Relaxed structures: Fm-3m CaS(100) on P63/mmc MoSe2(0001)

5 cells of CaS(100) on 9 of MoSe2(0001), with [001] along [1-100]; the film is strained by +4.8% and +0.9% in the plane and −0.8% along its normal. The learned potential PET-MAD placed the film on the substrate, for up to three pairs of terminations. DFT then relaxed up to 6 Å on each side of the interface, with the rest of the substrate held and the rest of the film rigid, and the same atoms of each slab alone.

The interface (35 Ca, 36 Mo, 35 S and 72 Se atoms), relaxed in r2SCAN+rVV10:
178
Lattice="0 5.733 0 -14.8948 -2.8665 0 0 0 57.6" pbc="T T F"
Se -13.235 -1.911 7.21
Se -14.89 0.955 7.21
Se -11.58 0.955 7.21
Se -8.27 0.955 7.21
Se -4.96 0.955 7.21
Se -1.65 0.955 7.21
Se -9.925 3.822 7.21
Se -6.615 3.822 7.21
Se -3.305 3.822 7.21
Mo -14.892 -0.956 8.864
Mo -11.582 -0.956 8.864
Mo -8.272 -0.956 8.864
Mo -13.237 1.91 8.864
Mo -9.927 1.91 8.864
Mo -6.617 1.91 8.864
Mo -3.307 1.91 8.864
Mo -4.962 4.777 8.864
Mo -1.652 4.777 8.864
Se -13.237 -1.913 10.513
Se -14.892 0.954 10.513
Se -11.582 0.954 10.513
Se -8.273 0.954 10.513
Se -4.963 0.954 10.513
Se -1.653 0.954 10.513
Se -9.928 3.821 10.513
Se -6.617 3.821 10.513
Se -3.308 3.82 10.513
Se -11.585 -0.955 13.798
Se -8.275 -0.956 13.798
Se -4.965 -0.956 13.798
Se -13.24 1.911 13.798
Se -9.93 1.911 13.798
Se -6.62 1.911 13.798
Se -3.31 1.911 13.798
Se 0 1.911 13.798
Se -1.655 4.777 13.798
Mo -13.24 -1.911 15.457
Mo -9.93 -1.911 15.457
Mo -11.585 0.955 15.457
Mo -8.275 0.955 15.457
Mo -4.965 0.955 15.457
Mo -1.655 0.955 15.457
Mo -6.62 3.822 15.457
Mo -3.31 3.822 15.457
Mo 0 3.822 15.457
Se -11.585 -0.955 17.117
Se -8.275 -0.956 17.117
Se -4.965 -0.956 17.117
Se -13.24 1.911 17.117
Se -9.93 1.911 17.117
Se -6.62 1.911 17.117
Se -3.31 1.911 17.117
Se 0 1.911 17.117
Se -1.655 4.777 17.117
Se -13.24 -1.911 20.361
Se -9.93 -1.911 20.361
Se -11.585 0.955 20.361
Se -8.275 0.955 20.361
Se -4.965 0.955 20.361
Se -1.655 0.955 20.361
Se -6.62 3.822 20.361
Se -3.31 3.822 20.361
Se 0 3.822 20.361
Mo -11.585 -0.955 22.02
Mo -8.275 -0.956 22.02
Mo -4.965 -0.956 22.02
Mo -13.24 1.911 22.02
Mo -9.93 1.911 22.02
Mo -6.62 1.911 22.02
Mo -3.31 1.911 22.02
Mo 0 1.911 22.02
Mo -1.655 4.777 22.02
Se -13.24 -1.911 23.68
Se -9.93 -1.911 23.68
Se -11.585 0.955 23.68
Se -8.275 0.955 23.68
Se -4.965 0.955 23.68
Se -1.655 0.955 23.68
Se -6.62 3.822 23.68
Se -3.31 3.822 23.68
Se 0 3.822 23.68
Se -14.888 -0.976 26.925
Se -11.585 -0.969 26.924
Se -8.268 -0.972 26.924
Se -13.239 1.89 26.925
Se -9.926 1.9 26.925
Se -6.616 1.888 26.926
Se -3.308 1.899 26.925
Se -4.966 4.76 26.924
Se -1.65 4.764 26.924
Mo -13.235 -1.935 28.583
Mo -11.582 0.942 28.579
Mo -8.273 0.936 28.582
Mo -4.96 0.935 28.582
Mo -1.651 0.944 28.578
Mo -9.926 3.816 28.576
Mo -6.617 3.797 28.584
Mo -3.308 3.815 28.577
Mo 0.001 3.798 28.583
Se -14.885 -0.984 30.24
Se -11.586 -0.966 30.238
Se -8.265 -0.974 30.241
Se -13.243 1.881 30.24
Se -9.926 1.91 30.234
Se -6.616 1.878 30.24
Se -3.308 1.909 30.234
Se -4.969 4.756 30.241
Se -1.649 4.77 30.237
Ca -12.652 0.424 33.52
S -9.673 0.408 33.47
Ca -6.693 0.428 33.522
S -3.713 0.41 33.471
Ca -0.734 0.422 33.52
S -12.649 3.295 33.478
Ca -9.672 3.28 33.518
S -6.693 3.304 33.482
Ca -3.715 3.281 33.518
S -0.737 3.291 33.477
S -12.651 0.422 36.287
Ca -9.672 0.417 36.276
S -6.693 0.425 36.288
Ca -3.714 0.418 36.277
S -0.736 0.421 36.287
Ca -12.651 3.289 36.278
S -9.672 3.283 36.287
Ca -6.693 3.291 36.279
S -3.714 3.284 36.287
Ca -0.736 3.288 36.278
Ca -12.651 0.421 39.097
S -9.672 0.421 39.097
Ca -6.693 0.421 39.097
S -3.714 0.421 39.097
Ca -0.735 0.421 39.097
S -12.651 3.288 39.097
Ca -9.672 3.288 39.097
S -6.693 3.288 39.097
Ca -3.714 3.288 39.097
S -0.735 3.288 39.097
S -12.651 0.421 41.915
Ca -9.672 0.421 41.915
S -6.693 0.421 41.915
Ca -3.714 0.421 41.915
S -0.735 0.421 41.915
Ca -12.651 3.288 41.915
S -9.672 3.288 41.915
Ca -6.693 3.288 41.915
S -3.714 3.288 41.915
Ca -0.735 3.288 41.915
Ca -12.651 0.421 44.734
S -9.672 0.421 44.734
Ca -6.693 0.421 44.734
S -3.714 0.421 44.734
Ca -0.735 0.421 44.734
S -12.651 3.288 44.734
Ca -9.672 3.288 44.734
S -6.693 3.288 44.734
Ca -3.714 3.288 44.734
S -0.735 3.288 44.734
S -12.652 0.422 47.534
S -6.694 0.422 47.534
S -0.736 0.422 47.534
S -9.673 3.288 47.534
S -3.715 3.288 47.534
Ca -9.665 0.421 47.568
Ca -3.708 0.422 47.568
Ca -12.645 3.288 47.568
Ca -6.687 3.288 47.568
Ca -0.729 3.288 47.568
Ca -12.647 0.42 50.295
Ca -6.689 0.42 50.295
Ca -0.731 0.42 50.295
Ca -9.668 3.287 50.295
Ca -3.71 3.287 50.295
S -9.669 0.422 50.381
S -3.711 0.422 50.381
S -12.648 3.288 50.381
S -6.69 3.288 50.381
S -0.732 3.288 50.381

The strained slab of Fm-3m CaS(100) alone (35 Ca and 35 S atoms), relaxed in r2SCAN+rVV10:
70
Lattice="0 5.733 0 -14.8948 -2.8665 0 0 0 30.24" pbc="T T F"
Ca -12.648 0.417 6.742
S -9.67 0.42 6.655
Ca -6.69 0.418 6.742
S -3.712 0.42 6.654
Ca -0.731 0.418 6.741
S -12.648 3.287 6.655
Ca -9.671 3.284 6.742
S -6.689 3.287 6.654
Ca -3.713 3.285 6.742
S -0.732 3.287 6.654
S -12.651 0.42 9.5
Ca -9.669 0.418 9.468
S -6.693 0.42 9.5
Ca -3.71 0.418 9.468
S -0.735 0.42 9.499
Ca -12.649 3.285 9.469
S -9.671 3.287 9.5
Ca -6.69 3.286 9.468
S -3.713 3.287 9.5
Ca -0.734 3.285 9.468
Ca -12.651 0.42 12.302
S -9.672 0.42 12.302
Ca -6.693 0.42 12.302
S -3.714 0.42 12.302
Ca -0.735 0.42 12.302
S -12.651 3.287 12.302
Ca -9.672 3.287 12.302
S -6.693 3.286 12.302
Ca -3.714 3.286 12.302
S -0.735 3.287 12.302
S -12.651 0.42 15.121
Ca -9.672 0.42 15.121
S -6.693 0.42 15.121
Ca -3.714 0.42 15.121
S -0.735 0.42 15.121
Ca -12.651 3.287 15.121
S -9.672 3.287 15.121
Ca -6.693 3.286 15.121
S -3.714 3.286 15.121
Ca -0.735 3.287 15.121
Ca -12.651 0.42 17.939
S -9.672 0.42 17.939
Ca -6.693 0.42 17.939
S -3.714 0.42 17.939
Ca -0.735 0.42 17.939
S -12.651 3.287 17.939
Ca -9.672 3.287 17.939
S -6.693 3.286 17.939
Ca -3.714 3.286 17.939
S -0.735 3.287 17.939
S -12.651 0.421 20.739
S -6.694 0.421 20.739
S -0.736 0.421 20.739
S -9.672 3.287 20.739
S -3.715 3.287 20.739
Ca -9.665 0.42 20.773
Ca -3.707 0.42 20.773
Ca -12.644 3.287 20.773
Ca -6.686 3.287 20.773
Ca -0.728 3.287 20.773
Ca -12.646 0.419 23.5
Ca -6.688 0.419 23.5
Ca -0.731 0.419 23.5
Ca -9.667 3.285 23.5
Ca -3.709 3.285 23.5
S -9.669 0.421 23.586
S -3.711 0.421 23.586
S -12.648 3.287 23.586
S -6.69 3.287 23.586
S -0.732 3.287 23.586
